Relaxed crystal structures

Cr36Al17C18 (P-6m2), no spin, relaxed in r2SCAN:
{"group": "P-6m2", "cell": {"a": 8.461, "c": 12.616}, "sites": [["Al", "1c", "1/3", "2/3", 0], ["Al", "1e", "2/3", "1/3", 0], ["Al", "6l", 0.327, 0.0013, 0], ["Cr", "6n", 0.1126, 0.8874, 0.1659], ["Cr", "6n", 0.4446, 0.5554, 0.1651], ["Cr", "6n", 0.7783, 0.2217, 0.1654], ["C", "6n", 0.2219, 0.7781, 0.2493], ["C", "6n", 0.5556, 0.4444, 0.2499], ["C", "6n", 0.8889, 0.1111, 0.2491], ["Cr", "2g", 0, 0, 0.3333], ["Cr", "2h", "1/3", "2/3", 0.3338], ["Cr", "2i", "2/3", "1/3", 0.3349], ["Cr", "12o", 0.3335, 0.0004, 0.3346], ["Al", "3k", 0.1107, 0.8893, 0.5], ["Al", "3k", 0.444, 0.556, 0.5], ["Al", "3k", 0.7777, 0.2223, 0.5]]}

Nb12Al3C8 (P63/mcm), relaxed in r2SCAN:
{"group": "P6_3/mcm", "cell": {"a": 5.432, "c": 24.2}, "sites": [["Nb", "4e", 0, 0, 0.1557], ["Nb", "8h", "1/3", "2/3", 0.159], ["Nb", "12k", 0.3493, 0, 0.0547], ["Al", "6g", 0.3249, 0, 0.25], ["C", "4d", "1/3", "2/3", 0], ["C", "12k", 0.3362, 0, 0.6076]]}

Ta12Al3C8 (P63/mcm), relaxed in r2SCAN:
{"group": "P6_3/mcm", "cell": {"a": 5.387, "c": 24.144}, "sites": [["Ta", "4e", 0, 0, 0.1564], ["Ta", "8h", "1/3", "2/3", 0.1589], ["Ta", "12k", 0.3452, 0, 0.0541], ["Al", "6g", 0.3271, 0, 0.25], ["C", "4d", "1/3", "2/3", 0], ["C", "12k", 0.3363, 0, 0.6072]]}
